Relaxed crystal structures

MgHgAs4 (F222), relaxed in r2SCAN:
{"group": "F222", "cell": {"a": 11.239, "b": 11.412, "c": 4.69}, "sites": [["Mg", "4a", 0, 0, 0], ["Hg", "4c", 0.25, 0.25, 0.25], ["As", "16k", 0.1543, 0.0934, 0.6243]]}

MgAs4 (P41212), relaxed in r2SCAN:
{"group": "P4_12_12", "cell": {"a": 5.435, "c": 15.896}, "sites": [["Mg", "4a", 0.3027, 0.3027, 0], ["As", "8b", 0.4795, 0.5994, 0.1251], ["As", "8b", 0.6761, 0.9308, 0.0475]]}

MgHgAs8 (C2221), relaxed in r2SCAN:
{"group": "C222_1", "cell": {"a": 7.836, "b": 7.738, "c": 16.009}, "sites": [["Mg", "4a", 0.299, 0, 0], ["Hg", "4b", 0, 0.8154, 0.25], ["As", "8c", 0.5343, 0.0598, 0.1244], ["As", "8c", 0.5529, 0.5467, 0.1215], ["As", "8c", 0.7949, 0.1277, 0.0464], ["As", "8c", 0.6232, 0.8052, 0.2012]]}

SiAs2 (Pbam), relaxed in r2SCAN:
{"group": "Pbam", "cell": {"a": 15.53, "b": 10.47, "c": 3.651}, "sites": [["Si", "4g", 0.2343, 0.6907, 0], ["Si", "4h", 0.3444, 0.9087, 0.5], ["As", "4h", 0.2021, 0.8286, 0.5], ["As", "4g", 0.3819, 0.042, 0], ["As", "4g", 0.3811, 0.6086, 0], ["As", "4h", 0.4453, 0.7368, 0.5]]}

Mg3HgAs16 (C2), relaxed in r2SCAN:
{"group": "C2", "cell": {"a": 7.753, "b": 7.71, "c": 15.959, "beta": 89.65}, "sites": [["Hg", "2a", 0, 0.8155, 0], ["Mg", "2b", 0, 0.1965, 0.5], ["Mg", "4c", 0.3012, -0.0001, 0.747], ["As", "4c", 0.5344, 0.0603, 0.8733], ["As", "4c", 0.5558, 0.5467, 0.8709], ["As", "4c", 0.7977, 0.1288, 0.7952], ["As", "4c", 0.6242, 0.8061, 0.9506], ["As", "4c", 0.5395, 0.9394, 0.6238], ["As", "4c", 0.5582, 0.4599, 0.6243], ["As", "4c", 0.8014, 0.8732, 0.7014], ["As", "4c", 0.6265, 0.1962, 0.5468]]}

Mg13HgSi7 (R3), relaxed in r2SCAN:
{"group": "R3", "cell": {"a": 11.856, "c": 10.976}, "sites": [["Hg", "3a", 0, 0, -0.0043], ["Mg", "9b", 0.4275, 0.1408, -0.0017], ["Mg", "9b", 0.5705, 0.8567, 0.0002], ["Mg", "3a", 0, 0, 0.5031], ["Mg", "9b", 0.4321, 0.1486, 0.4954], ["Mg", "9b", 0.569, 0.8552, 0.5009], ["Si", "3a", 0, 0, 0.252], ["Si", "9b", 0.4241, 0.1401, 0.2471], ["Si", "9b", 0.5717, 0.858, 0.2499]]}

Mg17HgSi9 (P31m), relaxed in r2SCAN:
{"group": "P31m", "cell": {"a": 7.763, "c": 10.973}, "sites": [["Hg", "1a", 0, 0, 0.0026], ["Mg", "2b", "1/3", "2/3", -0.0012], ["Mg", "3c", 0.3333, 0, 0.3329], ["Mg", "3c", 0.6631, 0, 0.6667], ["Mg", "1a", 0, 0, 0.5033], ["Mg", "2b", "1/3", "2/3", 0.4992], ["Mg", "3c", 0.3239, 0, 0.8342], ["Mg", "3c", 0.6696, 0, 0.1648], ["Si", "1a", 0, 0, 0.2535], ["Si", "2b", "1/3", "2/3", 0.2489], ["Si", "3c", 0.3322, 0, 0.5836], ["Si", "3c", 0.6609, 0, 0.9151]]}

Mg17HgSi9 (R3), relaxed in r2SCAN:
{"group": "R3", "cell": {"a": 7.763, "c": 32.921}, "sites": [["Hg", "3a", 0, 0, 0.0009], ["Mg", "3a", 0, 0, 0.333], ["Mg", "3a", 0, 0, 0.6663], ["Mg", "9b", 0.3341, 0.0004, 0.111], ["Mg", "9b", 0.6642, 0.0006, 0.8889], ["Mg", "3a", 0, 0, 0.1677], ["Mg", "3a", 0, 0, 0.4998], ["Mg", "3a", 0, 0, 0.8332], ["Mg", "9b", 0.3243, -0.0001, 0.9447], ["Mg", "9b", 0.6697, -0.0001, 0.055], ["Si", "3a", 0, 0, 0.0847], ["Si", "3a", 0, 0, 0.4163], ["Si", "3a", 0, 0, 0.7496], ["Si", "9b", 0.3321, -0.0001, 0.8612], ["Si", "9b", 0.6614, 0, 0.9717]]}
